Relaxed structures: amorphous SiO2/HfO2 with an oxide layer of 50% Ag and 50% W

Each slab has the added oxide between SiO2 below and HfO2 above. Learned potentials melted, quenched and relaxed it. DFT then relaxed only its middle, for up to 12 steps.

A slab (Ag4Hf24O110Si24W4), relaxed in r2SCAN:
166
Lattice="10.5 0 0 0 10.5 0 0 0 30" pbc="T T F"
O 8.393 4.509 5.315
O 8.244 7.063 5.305
O 7.973 9.884 5.39
O 0.347 5.81 5.527
O 7.394 2.097 5.658
O 5.726 4.216 5.79
O 3.001 4.612 5.819
Si 9.213 5.822 5.842
O 9.852 1.128 5.994
Si 7.237 3.66 6.094
Si 8.273 8.459 6.147
Si 8.248 0.815 6.166
O 0.649 3.451 6.237
Si 1.443 4.853 6.33
O 4.195 2.248 6.427
Si 4.308 3.884 6.514
O 9.821 8.393 6.583
Si 0.405 1.994 6.874
O 1.873 1.411 7.124
O 1.326 9.439 7.394
Si 3.43 1.327 7.514
O 9.158 5.789 7.469
O 7.431 8.527 7.562
O 3.8 10.243 7.619
O 7.784 0.582 7.72
O 7.485 3.846 7.707
O 1.698 5.361 7.86
Si 0.031 8.687 7.986
O 4.382 4.26 8.118
O 3.086 7.684 8.181
Si 2.68 9.255 8.241
O 10.147 2.132 8.269
Si 8.338 4.94 8.565
Si 7.905 9.722 8.601
Si 1.965 6.646 8.8
O 0.535 7.417 8.857
O 9.495 9.501 8.93
O 3.798 1.893 8.986
Ag 5.007 6.292 9.346
Si 3.433 3.429 9.362
O 1.751 3.392 9.514
O 9.561 4.307 9.465
O 7.4 5.805 9.541
Si 0.099 3.049 9.571
O 2.334 9.617 9.767
O 7.06 9.83 9.926
O 2.502 6.26 10.266
O 4.25 3.984 10.591
O 4.685 9.516 10.83
O 10.226 2.322 10.974
O 6.484 7.586 11.087
Si 7.316 6.184 11.17
Si 6.237 9.2 11.178
Si 3.118 9.607 11.19
O 8.823 6.331 11.716
O 2.652 0.451 11.915
O 6.421 5.089 11.88
Si 2.431 6.689 11.888
O 2.743 8.274 12.01
O 0.897 6.543 12.331
Hf 4.703 4.205 12.501
Si 10.126 2.691 12.571
O 6.633 9.857 12.551
O 10.262 4.286 12.689
O 3.523 5.808 12.66
O 3.239 2.9 12.786
Si 9.997 5.876 12.765
Si 2.441 1.557 13.086
O 0.844 1.867 13.261
O 8.736 2.252 13.345
O 6.045 2.939 13.647
Ag 5.4 0.639 13.862
Ag 8.116 9.847 13.962
O 9.571 6.428 14.22
O 6.709 7.002 14.198
Si 7.538 2.961 14.279
O 3.158 0.91 14.386
O 7.932 4.52 14.407
W 7.88 6.236 15.168
O 9.394 10.146 15.587
O 10.409 3.489 15.731
O 7.664 2.268 15.791
O 1.212 0.976 15.922
O 8.518 7.752 16.16
W 3.004 0.921 16.35
O 4.722 1.607 16.329
O 3.279 9.523 16.338
Hf 9.885 1.607 16.356
O 2.512 3.131 16.526
O 6.984 5.561 16.622
O 1.268 5.838 16.645
W 1.078 4.116 17.012
O 4.438 7.014 16.986
W 9.025 9.231 17.197
Si 3.532 8.267 17.38
O 7.482 10.057 17.522
Hf 6.194 2.531 17.57
O 10.106 0.087 17.872
O 0.314 2.45 17.95
O 2.768 0.949 18.163
O 5.082 4.047 18.246
O 10.081 4.86 18.24
Hf 5.766 6.034 18.262
O 2.207 7.876 18.28
O 9.691 7.98 18.477
O 7.876 2.814 18.615
O 6.767 7.763 18.64
O 4.319 8.979 18.635
O 5.557 1.053 18.764
O 2.048 4.799 18.855
Hf 0.784 6.455 18.895
Hf 6.226 9.626 19.191
Hf 0.878 1.267 19.521
O 7.442 5.495 19.47
Hf 8.958 4.14 19.829
Hf 3.616 4.297 20.047
O 4.462 6.225 19.954
Hf 3.912 1.073 20.109
Hf 8.216 7.36 20.12
Ag 8.016 1.223 20.197
O 2.454 2.479 20.161
Hf 3.124 8.386 20.282
O 2.333 10.183 20.32
O 7.7 9.41 20.401
O 10.256 10.398 20.361
O 10.343 2.696 20.545
O 9.843 6.026 20.452
O 4.91 2.812 20.573
O 1.602 7.085 20.699
O 4.923 9.798 20.835
O 6.948 7.09 21.645
O 9.313 8.079 21.846
O 8.72 4.058 21.953
O 3.633 4.531 22.145
Hf 10.058 10.061 22.219
O 6.264 1.15 22.253
O 3.65 1.152 22.304
O 8.971 1.254 22.282
O 6.161 4.597 22.263
O 3.7 8.001 22.269
O 0.879 4.624 22.487
Hf 0.209 6.62 22.47
Hf 5.14 2.878 22.64
Hf 10.308 2.822 22.747
Hf 5.247 6.411 22.67
O 0.951 0.965 22.812
O 0.972 8.569 23.017
Hf 5.047 10.091 22.983
Hf 7.822 7.833 23.342
O 5.846 8.36 23.472
Hf 7.733 4.525 23.665
O 9.125 6.257 23.678
Hf 7.601 1.211 23.818
Hf 2.427 4.627 23.79
O 8.561 9.732 23.78
Hf 2.667 7.974 23.927
Hf 2.526 1.347 23.951
O 6.494 2.964 24.148
O 3.773 2.948 24.18
O 3.852 6.239 24.189
O 6.695 6.199 24.168
O 1.397 6.383 24.231
O 8.97 2.881 24.3
O 1.296 2.957 24.352
O 3.228 9.929 24.375
O 5.984 0.268 24.558

A slab (Ag4Hf24O110Si24W4), relaxed in r2SCAN:
166
Lattice="10.5 0 0 0 10.5 0 0 0 30" pbc="T T F"
O 4.413 2.258 5.477
O 3.94 5.146 5.528
O 2.058 3.404 5.666
O 4.41 7.723 5.782
O 2.868 0.084 5.938
O 1.858 6.798 5.937
O 5.436 10.142 5.869
Si 3.628 3.621 6.011
O 9.622 7.086 5.986
O 7.02 7.79 6.143
Si 4.308 0.776 6.226
O 0.536 1.276 6.175
Si 3.434 6.524 6.263
Si 5.616 8.594 6.433
O 0.703 9.109 6.356
O 10.113 3.799 6.507
Si 0.883 2.815 6.595
O 7.891 5.193 6.616
Si 0.564 7.515 6.613
Si 8.194 6.815 6.737
Si 1.424 10.497 6.675
O 8.135 2.381 7.328
Si 8.693 3.921 7.28
O 3.928 3.719 7.6
O 4.317 1.161 7.818
O 3.536 6.479 7.873
O 5.439 8.671 8.049
O 1.507 2.741 8.112
O 0.491 7.145 8.21
O 1.609 0.13 8.297
O 6.822 0.281 8.346
O 8.406 7.182 8.317
Si 7.302 1.797 8.612
Si 4.563 2.6 8.555
O 6.127 2.892 8.653
O 8.848 4.271 8.841
Si 1.221 1.483 9.099
Si 6.03 9.64 9.2
Si 9.74 7.282 9.256
Si 3.707 6.266 9.499
O 10.211 1.366 9.691
O 3.986 2.793 10.011
O 2.328 5.53 9.977
O 5.109 5.52 10.022
O 7.872 1.905 10.125
O 7.124 8.864 10.072
O 9.729 8.64 10.152
O 4.869 10.1 10.195
O 3.76 7.7 10.28
O 2.108 1.336 10.41
Si 9.1 4.691 10.357
O 9.527 6.244 10.431
O 0.073 4.092 10.812
Si 9.164 1.372 10.936
O 7.62 4.606 11.045
Si 8.391 8.976 11.044
Si 1.467 4.925 11.243
Si 4.232 8.955 11.174
Si 6.039 5.018 11.314
Si 3.862 3.027 11.604
O 8.733 10.438 11.581
O 2.937 9.66 11.812
Si 2.387 0.706 11.867
O 2.523 3.891 11.927
O 5.251 3.766 11.995
O 9.464 2.173 12.312
O 1.084 6.068 12.305
O 7.98 8.021 12.292
O 5.322 8.604 12.301
O 3.619 1.633 12.403
O 6.128 6.152 12.46
Ag 0.93 8.522 12.498
O 0.993 0.546 12.601
Si 6.47 7.655 12.954
Ag 9.636 6.628 13.412
W 10.082 1.263 13.926
Ag 1.266 5.226 14.274
O 1.926 7.736 14.404
O 10.182 9.963 14.43
O 6.581 7.848 14.527
O 0.74 2.224 14.703
O 8.646 1.615 14.976
O 4.342 9.049 15.515
Ag 8.112 6.763 15.668
W 2.754 8.248 15.864
O 3.3 2.218 16.093
O 1.472 4.468 16.141
O 8.036 9.597 16.193
Hf 10.057 9.236 16.317
Hf 6.146 8.979 16.486
O 1.665 9.442 16.576
O 9.883 7.255 16.769
O 2.871 6.85 16.939
Hf 8.255 1.194 17.017
O 6.228 0.677 17.051
W 2.443 3.329 17.085
O 6.291 7.13 17.116
O 9.981 0.337 17.37
O 7.925 2.807 18.108
O 3.55 4.386 18.11
O 1.345 2.577 18.33
O 5.151 9.483 18.346
O 1.071 7.828 18.747
O 4.549 1.901 18.783
Hf 9.797 6.73 18.812
O 8.105 8.033 18.762
O 7.749 0.402 19.002
W 5.871 0.691 18.959
Hf 2.561 6.276 19.049
O 0.672 5.229 19.142
Hf 6.49 6.522 19.05
O 4.458 7.002 19.086
O 8.314 5.393 19.211
O 5.987 4.688 19.814
Hf 7.868 3.529 19.948
O 2.85 9.975 20.002
Hf 1.101 3.48 20.181
Hf 4.365 3.479 20.153
Hf 4.372 8.725 20.223
Hf 1.106 9.126 20.298
Hf 8.192 9.271 20.319
O 9.928 10.169 20.341
O 2.825 4.818 20.433
O 6.289 2.236 20.526
O 5.922 10.179 20.523
O 9.71 2.823 20.563
O 2.706 2.328 20.729
O 2.639 7.533 20.734
O 9.75 7.603 20.683
O 6.352 7.65 20.696
O 0.987 3.513 22.324
O 4.489 3.511 22.321
O 7.989 3.511 22.322
O 0.988 8.764 22.331
O 4.487 8.762 22.326
O 7.992 8.761 22.329
O 0.99 0.986 22.521
O 4.49 0.985 22.518
O 7.994 0.984 22.521
O 0.99 6.238 22.524
O 4.489 6.237 22.522
O 7.991 6.236 22.521
Hf 2.74 2.101 22.806
Hf 6.243 2.099 22.806
Hf 9.741 2.101 22.808
Hf 6.241 7.35 22.812
Hf 2.74 7.352 22.814
Hf 9.74 7.352 22.815
Hf 0.989 4.764 23.91
Hf 4.489 4.762 23.907
Hf 7.99 4.762 23.908
Hf 0.99 10.017 23.914
Hf 4.491 10.015 23.91
Hf 7.992 10.014 23.912
O 2.74 0.663 24.334
O 6.242 0.662 24.333
O 9.742 0.661 24.337
O 2.742 3.47 24.277
O 6.24 3.47 24.275
O 9.737 3.468 24.28
O 2.739 5.91 24.337
O 6.24 5.91 24.335
O 9.74 5.909 24.337
O 2.745 8.721 24.286
O 6.238 8.722 24.281
O 9.738 8.719 24.29

A slab (Ag4Hf24O110Si24W4), relaxed in r2SCAN:
166
Lattice="10.5 0 0 0 10.5 0 0 0 30" pbc="T T F"
O 0.461 9.756 5.387
O 0.655 1.933 5.493
O 9.621 7.134 5.582
O 3.019 0.403 5.82
O 9.746 4.379 5.886
Si 1.363 0.512 5.997
Si 9.87 8.713 6.081
O 8.379 9.39 6.071
Si 10.28 2.947 6.477
Si 9.252 5.818 6.53
O 5.738 10.232 6.5
O 7.651 5.815 6.936
O 3.642 8.702 6.938
Si 4.124 10.233 6.877
O 8.962 2.128 7.015
O 4.944 6.432 7.014
Si 7.14 9.61 7.128
O 2.16 6.698 7.477
O 0.056 8.493 7.534
O 1.25 0.537 7.613
Si 3.674 7.267 7.649
Si 6.43 6.566 7.728
O 0.745 3.134 7.793
O 6.796 8.162 7.791
O 10.139 5.967 7.887
Si 0.728 7.141 8.129
O 7.773 0.113 8.241
O 4.055 0.388 8.371
Si 8.644 1.46 8.467
Si 0.999 1.764 8.65
O 6.143 5.999 9.25
O 3.961 7.389 9.244
O 10.049 1.356 9.277
O 7.699 2.485 9.32
O 2.254 1.855 9.632
Ag 8.638 5.548 9.706
O 1.006 7.005 9.713
Si 3.217 0.531 9.82
Si 5.092 6.772 10.226
O 2.161 9.804 10.169
Si 7.659 2.509 10.953
O 4.543 5.518 11.022
O 4.054 0.76 11.199
O 5.493 7.989 11.198
Si 1.037 6.577 11.303
O 8.028 0.997 11.402
O 6.223 3.014 11.508
O 8.753 3.59 11.475
O 10.282 5.614 11.547
O 7.761 6.412 11.593
Si 1.317 9.591 11.577
O 10.471 10.472 11.599
O 2.231 5.709 11.988
O 0.998 8.055 11.959
O 8.469 8.963 12.092
Si 8.977 10.486 12.231
Si 3.782 5.606 12.438
Si 7.98 7.558 12.706
Si 3.753 0.274 12.771
W 8.937 4.984 12.825
Si 5.243 8.123 12.831
O 2.252 10.145 12.762
Si 5.919 3.584 13.015
O 4.828 9.633 13.112
O 4.45 4.322 13.177
O 4.149 6.988 13.202
O 7.195 4.539 13.401
O 6.638 7.832 13.571
O 9.03 6.714 13.655
O 8.973 0.499 13.757
O 3.647 1.303 13.99
O 5.899 2.363 14.032
O 9.9 4.262 14.056
Si 8.861 0.027 15.3
Ag 1.438 10.295 15.284
W 4.518 2.282 15.441
O 3.045 8.704 15.43
O 8.83 8.911 15.42
O 3.142 3.222 15.768
Ag 0.128 7.826 16.102
O 7.561 0.347 16.246
O 9.944 0.794 16.218
O 5.743 3.567 16.243
Ag 9.605 5.054 16.177
O 5.49 8.68 16.297
O 4.74 1.114 16.754
W 3.689 8.075 16.933
Hf 7.258 8.655 16.923
O 8.394 3.105 17.027
O 4.595 6.485 16.972
O 8.326 6.841 16.973
O 1.913 7.165 17.107
O 1.846 0.636 17.345
Si 6.873 3.507 17.35
Hf 8.709 1.187 17.863
O 3.882 9.546 18.231
O 6.769 4.787 18.374
O 6.588 2.263 18.456
O 7.067 10.137 18.531
O 0.039 2.347 18.552
O 10.337 5.049 18.602
O 3.282 4.865 18.74
O 6.735 7.521 18.744
O 10.288 7.579 18.826
O 10.141 10.474 18.822
Hf 5.057 0.776 18.853
W 1.337 1.013 18.938
Hf 8.66 6.291 18.893
O 3.393 7.323 18.93
O 3.231 1.804 19.041
Hf 5.035 6.049 19.004
Hf 1.554 6.2 19.004
O 1.706 9.987 20.062
Hf 3.286 3.507 20.233
Hf 10.24 3.613 20.208
Hf 6.87 3.422 20.306
O 8.475 4.729 20.317
Hf 3.432 8.755 20.281
Hf 6.926 8.886 20.31
Hf 10.234 8.934 20.291
O 5.132 4.591 20.427
O 5.104 9.955 20.412
O 1.52 4.652 20.483
O 5.192 2.062 20.625
O 8.563 2.22 20.559
O 1.43 2.13 20.665
O 5.07 7.354 20.715
O 8.535 7.387 20.665
O 1.602 7.451 20.691
O 8.557 9.875 20.719
O 3.32 8.52 22.35
O 6.823 8.522 22.349
O 10.323 8.522 22.348
O 3.317 3.27 22.352
O 6.819 3.271 22.352
O 10.32 3.269 22.354
O 3.319 0.743 22.545
O 6.822 0.745 22.546
O 10.319 0.742 22.548
O 3.32 5.994 22.547
O 6.818 5.993 22.547
O 10.317 5.993 22.549
Hf 1.569 1.857 22.836
Hf 5.071 1.858 22.834
Hf 8.571 1.858 22.837
Hf 1.569 7.107 22.832
Hf 5.069 7.109 22.833
Hf 8.567 7.107 22.834
Hf 3.319 4.521 23.936
Hf 6.817 4.521 23.936
Hf 10.318 4.521 23.938
Hf 3.319 9.771 23.934
Hf 6.821 9.772 23.934
Hf 10.32 9.769 23.935
O 1.569 3.225 24.309
O 5.069 3.225 24.306
O 8.571 3.226 24.309
O 1.569 8.475 24.303
O 5.072 8.477 24.304
O 8.57 8.476 24.305
O 1.57 0.416 24.362
O 5.069 0.417 24.358
O 8.569 0.418 24.363
O 1.569 5.667 24.36
O 5.069 5.667 24.361
O 8.566 5.667 24.363

A slab (Ag4Hf24O110Si24W4), relaxed in r2SCAN:
166
Lattice="10.5 0 0 0 10.5 0 0 0 30" pbc="T T F"
O 3.448 8.718 5.372
O 0.634 7.739 5.526
O 6.03 9.548 5.501
O 8.596 8.468 5.86
O 4.009 0.845 5.968
O 7.993 0.663 6.133
Si 2.166 7.961 6.097
Si 4.506 9.771 6.083
O 9.42 3.087 6.251
O 9.349 5.873 6.343
O 2.666 6.396 6.324
Si 7.485 9.611 6.274
O 3.148 3.468 6.435
Si 9.773 7.464 6.416
O 10.472 0.589 6.517
Si 9.185 1.55 6.811
Si 3.411 1.947 7.03
Si 2.521 4.906 7.032
Si 9.834 4.478 7.057
O 0.948 4.583 7.206
O 1.863 9.152 7.212
Si 1.078 0.036 7.573
O 2.069 1.305 7.689
O 4.611 9.432 7.681
O 7.209 9.273 7.837
O 10.144 7.732 7.993
O 4.399 2.02 8.328
O 8.902 1.745 8.411
O 3.348 5.159 8.389
O 9.188 4.302 8.545
Si 5.838 8.989 8.635
O 0.243 10.16 8.913
O 5.655 7.423 9.024
Si 10.399 8.628 9.302
Si 9.182 2.961 9.479
Si 4.844 1.173 9.669
O 5.745 10.277 9.677
Si 2.849 5.05 9.919
O 0.112 2.848 10.227
O 6.237 5.069 10.155
O 1.34 5.588 10.242
O 1.163 8.201 10.238
O 9.075 8.575 10.214
O 2.732 3.488 10.399
Si 5.439 6.472 10.37
O 3.519 0.692 10.458
O 5.635 2.337 10.464
O 8.037 3.218 10.592
O 3.908 6.015 10.677
Si 6.5 3.623 10.865
Si 1.383 2.972 11.208
O 8.932 0.483 11.37
Si 9.075 9.437 11.606
O 5.85 7.336 11.69
Si 0.844 5.639 11.802
Si 1.317 8.421 11.846
Si 2.882 0.547 11.93
O 1.608 1.561 11.947
O 9.736 5.747 11.991
O 2.492 9.481 12.178
O 6.119 3.871 12.448
O 1.214 4.144 12.366
O 10.431 9.004 12.425
O 1.573 6.929 12.48
O 7.858 8.835 12.498
Ag 7.747 1.075 12.902
Si 6.846 7.687 12.921
O 3.869 1.033 13.106
O 7.562 6.309 13.326
Si 8.953 5.49 13.393
O 8.439 3.954 13.627
Si 6.873 3.588 13.834
Ag 5.15 10.052 13.76
O 6.171 8.282 14.304
O 6.657 2.045 14.381
Ag 3.304 2.6 14.374
O 9.865 5.905 14.63
O 6.283 4.249 15.235
O 2.826 4.155 15.697
Ag 5.166 6.059 15.7
O 7.884 6.989 16.204
Hf 6.915 8.607 16.289
Hf 6.494 2.542 16.384
O 1.451 6.416 16.425
O 8.368 10.064 16.391
O 8.518 2.324 16.452
Hf 9.682 6.181 16.567
O 5.793 0.538 16.766
O 5.083 7.903 16.912
O 2.956 0.611 17.037
O 0.163 4.342 16.977
W 2.018 4.869 17.061
O 0.3 0.611 17.234
O 4.647 2.78 17.28
W 9.133 0.898 17.402
O 9.968 7.937 17.576
W 4.38 0.852 17.902
O 3.441 5.398 18.27
O 8.794 5.408 18.369
O 6.998 8.666 18.441
O 6.788 2.923 18.478
O 1.79 3.383 18.516
O 1.639 8.924 18.725
O 8.016 0.486 18.883
O 6.048 5.772 18.868
Hf 5.295 7.653 18.859
O 9.543 2.275 18.985
O 0.876 6.064 19.008
Hf 5.055 3.984 19.07
Hf 10.271 4.13 19.082
O 4.35 9.83 19.077
W 0.071 8.072 19.24
O 4.164 1.917 19.503
O 9.826 9.611 19.842
Hf 7.774 2.317 20.148
Hf 7.732 5.759 20.152
O 9.075 7.329 20.237
O 3.733 7.463 20.17
Hf 7.78 9.367 20.211
Hf 2.392 2.526 20.282
Hf 2.477 5.85 20.265
Hf 2.719 9.319 20.314
O 3.674 4.197 20.539
O 8.878 4.129 20.576
O 1.78 0.616 20.653
O 6.383 3.978 20.713
O 6.51 7.666 20.711
O 6.735 0.578 20.843
O 1.111 4.117 20.797
O 1.3 7.7 20.832
O 2.462 2.364 22.412
O 7.711 2.354 22.413
O 2.464 5.853 22.407
O 7.713 5.856 22.41
O 2.463 9.356 22.411
O 7.714 9.35 22.412
O 5.186 2.354 22.606
O 10.434 2.359 22.603
O 5.188 5.854 22.603
O 10.437 5.856 22.6
O 5.188 9.353 22.603
O 10.439 9.359 22.605
Hf 1.052 0.609 22.896
Hf 6.303 0.603 22.896
Hf 1.055 4.108 22.893
Hf 6.303 4.105 22.895
Hf 1.055 7.605 22.891
Hf 6.306 7.603 22.896
Hf 3.718 2.355 23.994
Hf 8.968 2.356 23.996
Hf 3.719 5.853 23.991
Hf 8.971 5.854 23.993
Hf 3.719 9.352 23.994
Hf 8.969 9.354 23.995
O 2.425 0.611 24.365
O 4.865 0.602 24.419
O 7.675 0.605 24.366
O 10.116 0.607 24.421
O 2.426 4.111 24.369
O 4.868 4.104 24.419
O 7.678 4.108 24.366
O 10.119 4.106 24.419
O 2.427 7.605 24.363
O 4.868 7.603 24.42
O 7.678 7.605 24.369
O 10.119 7.604 24.416

A slab (Ag4Hf24O110Si24W4), relaxed in r2SCAN:
166
Lattice="10.5 0 0 0 10.5 0 0 0 30" pbc="T T F"
O 0.962 0.732 5.52
O 6.463 9.793 5.466
O 8.982 10.395 5.527
O 3.79 0.089 5.748
O 8.366 7.775 5.704
O 9.45 2.54 5.768
O 7.145 3.904 5.847
Si 7.912 9.303 6.045
Si 9.97 1.032 6.127
O 9.337 5.275 6.077
O 4.889 5.607 6.15
O 4.597 8.189 6.194
Si 5.062 9.721 6.304
Si 2.286 0.317 6.384
O 4.737 3.018 6.39
Si 8.681 3.822 6.415
Si 5.747 4.28 6.582
Si 9.066 6.73 6.759
Si 4.341 6.861 7.055
O 0.046 7.358 7.089
O 1.889 9.407 7.095
O 2.49 1.681 7.257
O 2.732 6.909 7.4
Si 3.699 2.698 7.58
O 9.979 0.842 7.743
Si 1.471 7.931 7.653
O 7.829 9.237 7.679
O 5.452 10.163 7.843
O 8.748 3.639 8.035
O 8.011 6.479 8.018
O 3.157 4.156 8.12
O 6.177 4.528 8.133
O 5.326 6.929 8.365
Si 6.609 5.971 8.739
Si 6.807 9.943 8.733
O 4.516 2.015 8.799
O 0.675 4.201 8.759
O 1.378 8.115 9.224
O 7.757 0.646 9.279
Si 9.4 0.725 9.268
Si 9.736 3.681 9.348
Si 2.187 4.46 9.398
O 9.796 2.157 9.946
O 6.23 9.159 10.062
O 9.994 9.908 10.071
O 2.291 5.905 10.172
Si 4.035 2.276 10.309
O 6.702 5.797 10.296
O 2.823 3.383 10.455
Si 2.252 7.524 10.452
O 9.361 4.678 10.586
O 3.734 8.148 10.577
O 3.398 0.934 10.925
O 9.434 7.305 10.934
O 5.43 2.663 11.064
Si 5.15 8.685 11.204
Si 10.264 8.696 11.156
O 1.268 8.166 11.593
Si 9.296 5.856 11.731
Si 6.372 5.952 11.866
O 5.774 7.443 12.041
O 4.873 9.878 12.299
O 5.402 4.772 12.407
Si 3.653 0.525 12.479
O 7.853 5.833 12.511
O 9.658 9.37 12.537
Si 5.442 3.136 12.619
O 10.34 5.711 12.959
O 4.265 1.985 13.158
O 2.395 10.496 13.229
O 6.434 2.858 13.834
O 3.927 6.447 13.823
O 7.4 8.613 14.199
W 9.089 8.942 14.231
Ag 8.409 2.053 14.611
Ag 2.363 9.062 14.688
Ag 5.197 9.061 14.717
O 9.916 7.452 14.827
O 9.493 4.034 14.909
O 1.692 5.014 14.92
O 4.222 3.977 14.996
W 10.406 5.496 14.973
O 6.197 0.64 15.209
W 3.478 5.577 15.204
O 9.388 10.346 15.245
W 5.019 1.996 15.328
O 3.54 1.178 15.599
O 2.557 7.343 16.015
O 10.294 5.808 16.715
O 4.593 6.198 16.656
Ag 7.729 0.488 16.86
O 5.417 2.595 16.946
O 4.557 9.001 16.968
Si 3.769 7.621 17.066
O 3.526 7.368 18.641
O 6.305 0.652 18.672
O 9.025 0.677 18.71
O 1.03 4.114 18.704
O 0.949 7.733 18.743
O 0.994 0.651 18.758
O 3.823 0.721 18.823
O 9.065 4.1 18.773
O 3.803 4.168 18.8
O 6.303 4.226 18.785
O 6.084 7.637 18.827
O 8.971 7.738 18.762
Hf 5.099 2.461 19.041
Hf 10.309 5.902 18.965
Hf 5.114 9.536 19.023
Hf 10.38 2.43 19.151
Hf 5.133 5.82 19.181
Hf 10.339 9.416 19.176
Hf 2.438 0.676 20.265
Hf 7.683 0.68 20.282
Hf 2.425 4.157 20.257
Hf 7.713 4.17 20.261
Hf 2.325 7.641 20.314
Hf 7.627 7.665 20.253
O 6.567 2.401 20.484
O 1.262 5.9 20.456
O 6.567 9.458 20.496
O 1.297 2.413 20.57
O 6.565 5.904 20.611
O 3.818 9.317 20.62
O 1.281 9.416 20.603
O 3.817 2.433 20.731
O 9.105 2.38 20.735
O 3.812 5.934 20.748
O 9.089 5.919 20.658
O 9.085 9.46 20.745
O 2.68 0.663 22.407
O 7.933 0.668 22.392
O 2.68 4.152 22.413
O 7.933 4.164 22.393
O 2.683 7.65 22.406
O 7.935 7.662 22.39
O 5.203 0.664 22.59
O 10.457 0.664 22.602
O 5.205 4.162 22.596
O 10.458 4.162 22.605
O 5.207 7.66 22.586
O 10.461 7.665 22.597
Hf 4.085 2.412 22.892
Hf 9.342 2.414 22.884
Hf 4.088 5.91 22.891
Hf 9.344 5.915 22.881
Hf 4.09 9.411 22.884
Hf 9.345 9.414 22.881
Hf 1.425 0.66 23.993
Hf 6.674 0.665 23.975
Hf 1.423 4.159 23.997
Hf 6.677 4.165 23.978
Hf 1.425 7.66 23.991
Hf 6.676 7.664 23.973
O 7.964 2.418 24.35
O 7.965 5.918 24.345
O 7.964 9.415 24.342
O 0.273 2.412 24.422
O 2.716 2.405 24.371
O 5.525 2.414 24.412
O 0.273 5.915 24.418
O 2.715 5.909 24.366
O 5.525 5.918 24.412
O 0.274 9.412 24.419
O 2.717 9.406 24.354
O 5.525 9.414 24.405
